Relaxed point defects in Ba3InRu2O9 (P63/mmc)

Each is one defect in a periodic cell, named by the atoms that it adds and removes. Nearby atoms may have rearranged, and its site needn't be the most stable one. Unless it was free, the lattice is the bulk crystal's, which may come from another functional.

One In vacancy (Ba18In5O54Ru12, net moment 1 μB), relaxed in r2SCAN:
89
Lattice="-8.7837 -5.0713 0 8.7837 -5.0713 0 0 0 14.2459" pbc="T T T"
In -2.903 -5.073 0.001
In 2.924 -5.09 0
Ba 0.041 -6.887 1.235
O -2.967 -6.825 1.207
O 2.989 -6.816 1.216
O -1.386 -4.276 1.234
O 1.432 -4.255 1.236
O -4.369 -4.177 1.232
O 4.422 -4.196 1.219
O 7.187 -4.152 1.224
O -7.152 -4.158 1.263
O 0.005 -1.876 1.263
Ba -2.809 -1.671 1.3
Ba 2.801 -1.622 1.288
Ru 5.839 -3.38 2.195
Ru -5.806 -3.379 2.275
Ru 0.017 -3.424 2.281
Ba -8.757 -5.076 3.39
Ba -2.899 -5.073 3.536
Ba 2.922 -5.096 3.535
O -1.636 -7.698 3.553
O 1.606 -7.668 3.556
O -5.8 -4.958 3.557
O 0.018 -5.008 3.639
O 5.855 -4.889 3.557
O -4.436 -2.569 3.617
O -1.354 -2.633 3.558
O 1.385 -2.627 3.556
O 4.528 -2.626 3.623
Ru -5.819 -3.383 4.831
Ru 0.018 -3.398 4.836
Ru 5.854 -3.384 4.902
Ba -5.88 -6.745 5.716
Ba -2.894 -1.718 5.72
Ba 0.043 -6.773 5.771
O -1.507 -9.264 5.888
O -2.911 -6.844 5.915
O 2.938 -6.827 5.897
O -7.255 -4.208 5.878
O -4.421 -4.219 5.898
O -1.394 -4.192 5.912
O 1.446 -4.169 5.908
O 4.477 -4.211 5.922
O 0.005 -1.726 5.865
In -8.758 -5.073 7.097
In -2.904 -5.075 7.097
In 2.929 -5.088 7.097
O -1.424 -5.976 8.32
O 1.436 -5.969 8.317
O -4.444 -5.941 8.305
O 4.477 -5.939 8.3
O -2.898 -3.315 8.306
O 2.948 -3.328 8.313
O -1.493 -0.879 8.342
O 1.528 -0.9 8.346
Ba 2.903 -8.452 8.423
O 0.015 -8.442 8.372
Ba 0.016 -3.403 8.417
Ba -2.871 -8.453 8.485
Ru -2.923 -1.699 9.317
Ru 2.96 -1.709 9.321
Ru 0.01 -6.758 9.386
O -4.493 -7.541 10.599
O 0.007 -5.146 10.581
O -4.249 -2.468 10.584
O -1.357 -7.53 10.668
O 1.379 -7.52 10.668
O -5.821 -5.277 10.666
O 5.846 -5.264 10.663
Ba -2.9 -5.07 10.686
Ba 2.918 -5.09 10.686
O 1.667 -2.466 10.67
O -1.628 -2.449 10.667
Ba -8.756 -5.068 10.829
Ru 0.009 -6.725 11.946
Ru -5.804 -6.787 12.028
Ru -2.95 -1.708 12.023
Ba -2.77 -8.508 12.962
Ba 2.79 -8.515 13.041
O 0.014 -8.275 12.967
O -4.386 -5.968 13.001
O 4.403 -5.973 12.988
O -1.414 -5.885 12.976
O 1.417 -5.874 12.983
O -2.961 -3.343 13
Ba 0.011 -3.284 13.031
O 3.005 -3.35 13.008
O -1.606 -0.932 12.997
O 1.627 -0.946 13

One O vacancy (Ba18In6O53Ru12, net moment 0.9 μB), relaxed in r2SCAN:
89
Lattice="-8.7837 -5.0713 0 8.7837 -5.0713 0 0 0 14.2459" pbc="T T T"
In -8.778 -5.07 0.012
In -2.934 -5.07 0.012
O 2.928 -6.875 1.121
O -2.893 -6.851 1.18
O -1.405 -4.23 1.231
O 1.433 -4.212 1.243
O 4.423 -4.212 1.243
O 7.261 -4.23 1.231
O -0.035 -1.78 1.18
Ba 2.928 -1.757 1.21
Ba -0.002 -6.752 1.3
Ba 5.858 -6.752 1.3
O -7.262 -4.353 1.397
O -4.45 -4.353 1.397
Ru -2.935 -8.447 2.281
Ru -5.856 -3.385 2.294
Ru 0.007 -3.376 2.281
O -1.565 -7.669 3.561
O -4.279 -7.602 3.561
O 1.604 -7.635 3.561
O 4.252 -7.635 3.561
Ba -2.806 -5.106 3.561
Ba 8.662 -5.106 3.561
Ba 2.928 -5.039 3.561
O 0.019 -4.944 3.561
O 5.837 -4.944 3.561
O -1.363 -2.598 3.561
O 1.351 -2.531 3.561
Ru -2.935 -8.447 4.842
Ru -5.856 -3.385 4.829
Ru 0.007 -3.376 4.842
O -7.262 -4.353 5.726
O -4.45 -4.353 5.726
Ba -0.002 -6.752 5.823
Ba 5.858 -6.752 5.823
O -2.893 -6.851 5.943
O -1.405 -4.23 5.892
O 1.433 -4.212 5.879
O 4.423 -4.212 5.879
O 7.261 -4.23 5.892
O -0.035 -1.78 5.943
Ba 2.928 -1.757 5.913
O 2.928 -6.875 6.002
In -8.778 -5.07 7.111
In -2.934 -5.07 7.111
In 2.928 -5.069 7.137
O 0.043 -8.367 8.291
O -7.271 -5.915 8.347
O -4.441 -5.915 8.347
O -2.971 -3.296 8.291
O 2.928 -3.294 8.322
Ba -2.916 -8.445 8.441
O -1.421 -5.932 8.367
O 1.412 -5.903 8.378
O 4.443 -5.903 8.378
O 7.277 -5.932 8.367
Ba -0.012 -3.374 8.441
Ba 2.928 -8.438 8.501
Ru 0.002 -6.753 9.404
Ru 5.854 -6.753 9.404
Ru -5.856 -6.747 9.407
O -1.345 -7.574 10.684
O -4.5 -7.541 10.684
O 1.364 -7.55 10.684
O -5.856 -5.178 10.684
O -0.015 -5.195 10.684
O 5.871 -5.195 10.684
Ba -2.927 -5.071 10.684
Ba 2.928 -5.037 10.684
O -4.292 -2.479 10.684
O -1.583 -2.503 10.684
O 1.573 -2.47 10.684
Ba -0.001 0 10.684
Ru 0.002 -6.753 11.965
Ru 5.854 -6.753 11.965
Ru -5.856 -6.747 11.961
Ba -2.916 -8.445 12.927
Ba 2.928 -8.438 12.868
Ba -0.012 -3.374 12.927
O -7.271 -5.915 13.022
O -4.441 -5.915 13.022
O -1.421 -5.932 13.002
O 1.412 -5.903 12.99
O 4.443 -5.903 12.99
O 7.277 -5.932 13.002
O 2.928 -3.294 13.047
O 0.043 -8.367 13.078
O -2.971 -3.296 13.078
In 2.928 -5.069 14.232

One interstitial He atom (Ba6HeIn2O18Ru4), relaxed in r2SCAN with the lattice free:
31
Lattice="2.9404 5.0817 -0.0191 2.9307 -5.0761 0 0.0466 0.027 -14.3617" pbc="T T T"
O 1.583 0.925 -13.172
Ba 2.982 -1.651 -13.076
O 4.412 0.924 -13.148
O 2.997 3.375 -13.148
Ru 2.989 1.737 -12.097
Ba 0.072 0.053 -10.811
O 2.961 0.163 -10.824
O 1.613 2.499 -10.824
O 4.344 2.519 -10.826
Ru 2.993 1.739 -9.52
Ba 3.089 -1.59 -8.726
O 4.432 0.842 -8.576
O 2.936 3.433 -8.576
O 1.59 0.929 -8.401
In 2.95 -5.054 -7.187
He 1.485 -2.516 -7.187
O 4.319 -0.88 -5.992
O 2.974 -3.384 -5.816
O 1.478 -0.793 -5.816
Ba 2.821 1.639 -5.667
Ru 2.917 -1.689 -4.872
O 1.566 -2.469 -3.566
O 4.298 -2.449 -3.569
O 2.949 -0.113 -3.569
Ba 5.838 -0.003 -3.581
Ru 2.921 -1.687 -2.296
Ba 2.928 1.701 -1.316
O 2.914 -3.325 -1.245
O 1.498 -0.874 -1.245
O 4.327 -0.875 -1.22
In 2.927 -5.067 -0.006
